Relaxed point defects in ThAuH (Cmcm)

Each is one defect in a periodic cell, named by the atoms that it adds and removes. Nearby atoms may have rearranged, and its site needn't be the most stable one. Unless it was free, the lattice is the bulk crystal's, which may come from another functional.

One Au vacancy (Au15H16Th16), relaxed in r2SCAN:
47
Lattice="5.92 6.2442 -4.3788 -5.92 6.2442 4.3788 15.7868 0 0" pbc="T T T"
Au 11.811 5.295 -3.344
Au 7.913 5.378 -3.297
Au 19.714 5.378 -3.271
Au 15.815 5.295 -3.224
Au 11.865 7.075 -1.161
H 4.004 3.034 -1.103
H 7.853 3.018 -1.095
H 11.819 3.063 -1.063
Th 2.009 4.376 -1.077
Th 5.928 4.401 -1.095
Th 9.847 4.364 -1.102
Th 13.791 4.369 -1.111
Au 4.01 7.196 -1.066
Au 7.811 7.173 -1.099
H 1.916 9.278 -1.087
H 9.887 9.307 -1.126
H 13.853 9.262 -1.094
Th 3.911 10.62 -1.112
Th 7.916 10.613 -1.079
Th 11.86 10.608 -1.087
Th 15.779 10.645 -1.094
Au 15.783 6.935 -0.916
H 15.789 3.658 -0.242
H 5.928 3.067 0.934
Th 9.869 8.056 0.973
H 11.834 9.401 1.032
Th 0 1.806 1.095
Th 3.939 1.811 1.059
Th 7.893 1.791 1.095
Th 11.848 1.811 1.13
H 1.929 3.245 1.102
H 13.858 3.245 1.087
Au 3.968 5.365 1.097
Au 7.893 5.356 1.095
Au 11.819 5.365 1.092
Th 1.99 8.117 1.102
Th 13.797 8.117 1.088
H 0 9.425 1.095
H 7.893 9.387 1.095
Th 5.918 8.056 1.217
H 3.953 9.401 1.158
H 9.859 3.067 1.255
H -0.002 3.658 2.431
Au 0.004 6.935 3.105
Au -4.01 7.196 3.256
Au 7.976 7.173 3.288
Au 3.921 7.075 3.35
